Relaxed surfaces of In2BPd6 (P63mc)

Miller indices refer to the conventional cell with roughly a = 5.8 Å, c = 9.4 Å. A slab's termination, or an adsorbate's site, needn't be the most stable one. Unless it was free, the lattice is the bulk crystal's, which may come from another functional.

A (0001) slab (4 B, 8 In and 24 Pd atoms), relaxed in PBEsol with the first 18 atoms held:
36
Lattice="5.7008 0 0 -2.8504 4.937 0 0 0 31.0235" pbc="T T F"
Pd 2.85 0.027 11.917
Pd 1.449 2.455 11.917
Pd 4.252 2.455 11.917
In 0 0 12
B 0 3.291 13.135
In 2.85 1.646 14.316
Pd 0 1.628 14.36
Pd -1.441 4.123 14.36
Pd 1.441 4.123 14.36
In 0 0 16.747
Pd -1.402 2.482 16.663
Pd 1.402 2.482 16.663
Pd 0 4.91 16.663
B 2.85 1.646 17.882
Pd 1.41 0.814 19.107
Pd 4.291 0.814 19.107
In 0 3.291 19.062
Pd 2.85 3.309 19.107
In 0 0 7.163
Pd -1.386 2.491 7.219
Pd 1.386 2.491 7.219
Pd 0 4.892 7.219
B 2.85 1.646 8.361
In 0 3.291 9.548
Pd 1.408 0.813 9.628
Pd 4.293 0.813 9.628
Pd 2.85 3.312 9.628
Pd 2.85 0.028 21.399
Pd 1.449 2.455 21.399
Pd 4.252 2.455 21.399
In 0 0 21.481
B 0 3.291 22.651
Pd 0 1.602 23.787
Pd -1.463 4.136 23.787
Pd 1.463 4.136 23.787
In 2.85 1.646 23.909

A (10-11) slab (6 B, 12 In and 36 Pd atoms), relaxed in PBEsol with the first 18 atoms held:
54
Lattice="5.7008 0 0 2.8504 10.7004 0 0 0 26.0488" pbc="T T F"
In 2.85 2.509 11.55
Pd 5.701 2.54 11.586
Pd 1.402 4.977 11.891
Pd 4.299 4.977 11.891
Pd 5.701 10.334 11.879
In 2.85 10.396 11.942
Pd 2.85 7.527 12.285
In 5.701 7.479 12.28
B 2.85 5.672 13.195
Pd 1.41 1.413 13.753
Pd 4.291 1.413 13.753
B 5.701 10.643 13.925
Pd 2.85 3.82 14.117
In 5.701 3.906 14.132
Pd 4.252 9.176 14.105
Pd 7.149 9.176 14.105
Pd 4.291 6.376 14.499
Pd 7.111 6.376 14.499
In 5.701 4.88 7.198
Pd 2.85 4.807 7.313
Pd 5.701 1.901 7.531
Pd 4.228 7.249 7.529
Pd 7.174 7.249 7.529
In 2.85 2.016 7.61
In 2.85 9.727 7.812
Pd 5.701 9.876 7.943
B 5.701 7.979 8.731
Pd 1.422 3.71 9.391
Pd 4.279 3.71 9.391
B 5.701 2.23 9.539
Pd 1.444 0.759 9.734
Pd 4.257 0.759 9.734
In 2.85 6.22 9.74
Pd 5.701 6.155 9.789
Pd 4.27 8.671 10.11
Pd 7.132 8.671 10.11
In 5.701 0.206 15.938
Pd 2.85 0.251 15.965
Pd 1.448 2.677 16.25
Pd 4.253 2.677 16.25
Pd 2.85 8.074 16.26
In 5.701 8.087 16.348
Pd 5.701 5.199 16.624
In 2.85 5.198 16.672
B 5.701 3.337 17.62
Pd 4.284 9.781 18.096
Pd 7.118 9.781 18.096
Pd 5.701 1.462 18.427
Pd 4.287 6.876 18.408
Pd 7.115 6.876 18.408
B 2.85 8.318 18.383
In 2.85 1.586 18.554
Pd 1.462 4.074 18.784
Pd 4.239 4.074 18.784

A (10-10) slab (6 B, 12 In and 36 Pd atoms), relaxed in PBEsol:
54
Lattice="5.7008 0 0 0 9.4934 0 0 0 29.205" pbc="T T F"
In 2.85 4.914 7.341
Pd 0 4.536 7.356
Pd 1.439 7.155 8.093
Pd 4.262 7.155 8.093
In 0 2.238 8.814
Pd 2.85 2.501 8.832
B 0 5.945 8.817
Pd 1.397 9.456 9.566
Pd 4.304 9.456 9.566
Pd 1.432 4.709 9.755
Pd 4.268 4.709 9.755
B 2.85 1.137 10.376
Pd 0 7.147 10.54
In 2.85 7.155 10.481
Pd 1.424 2.377 11.305
Pd 4.277 2.377 11.305
In 0 0.047 12.053
Pd 2.85 4.712 12.126
Pd 2.85 9.477 12.145
In 0 4.786 12.182
Pd 1.418 7.167 12.959
Pd 4.283 7.167 12.959
Pd 0 2.401 13.734
In 2.85 2.37 13.771
B 2.85 5.936 13.792
Pd 1.41 4.719 14.643
Pd 4.291 4.719 14.643
Pd 1.44 9.466 14.562
Pd 4.261 9.466 14.562
B 0 1.189 15.413
In 0 7.117 15.434
Pd 2.85 7.147 15.471
Pd 1.432 2.42 16.246
Pd 4.269 2.42 16.246
In 2.85 0.039 17.023
Pd 0 4.73 17.06
Pd 0 9.459 17.079
In 2.85 4.793 17.151
Pd 1.426 7.124 17.9
Pd 4.274 7.124 17.9
In 0 2.408 18.724
Pd 2.85 2.4 18.665
B 0 5.884 18.829
Pd 1.418 9.456 19.45
Pd 4.283 9.456 19.45
Pd 1.454 4.71 19.639
Pd 4.247 4.71 19.639
B 2.85 1.198 20.388
In 2.85 6.985 20.391
Pd 0 7.247 20.373
Pd 1.411 2.409 21.112
Pd 4.29 2.409 21.112
Pd 2.85 9.282 21.849
In 0 0.168 21.864

A (10-12) slab (6 B, 12 In and 36 Pd atoms), relaxed in PBEsol with the first 18 atoms held:
54
Lattice="5.7008 0 0 0 13.6975 0 0 0 24.1009" pbc="T T F"
Pd 1.402 1.224 10.592
Pd 4.299 1.224 10.592
Pd 1.402 8.053 10.61
Pd 4.299 8.053 10.61
B 2.85 9.5 10.909
Pd 1.41 10.949 11.216
Pd 4.291 10.949 11.216
In 0 3.47 11.76
Pd 2.85 3.514 11.78
B 2.85 1.465 12.049
Pd 0 6.303 12.293
Pd 2.85 13.113 12.331
In 2.85 6.342 12.372
In 0 13.19 12.372
In 0 9.132 12.901
Pd 2.85 9.151 12.945
Pd 1.41 1.715 13.509
Pd 4.291 1.715 13.509
Pd 1.475 4.848 7.285
Pd 4.226 4.848 7.285
Pd 1.46 11.653 7.384
Pd 4.241 11.653 7.384
B 0 13.071 7.441
Pd 1.42 0.781 7.88
Pd 4.28 0.781 7.88
In 2.85 7.041 8.275
Pd 0 7.088 8.436
B 0 5.025 8.638
In 2.85 3.028 8.85
Pd 2.85 9.714 8.831
Pd 0 2.975 8.908
In 0 9.88 8.874
In 2.85 12.683 9.498
Pd 0 12.724 9.569
Pd 1.447 5.263 10.127
Pd 4.254 5.263 10.127
Pd 1.442 4.494 13.978
Pd 4.259 4.494 13.978
Pd 1.453 11.389 13.978
Pd 4.248 11.389 13.978
B 0 5.961 14.352
Pd 1.451 7.395 14.681
Pd 4.25 7.395 14.681
Pd 0 13.683 15.193
In 2.85 0.003 15.304
B 0 11.592 15.45
Pd 2.85 2.801 15.668
Pd 0 9.55 15.681
In 0 2.713 15.768
In 2.85 9.568 15.825
In 2.85 5.52 16.215
Pd 0 5.379 16.281
Pd 1.49 11.78 16.779
Pd 4.21 11.78 16.779
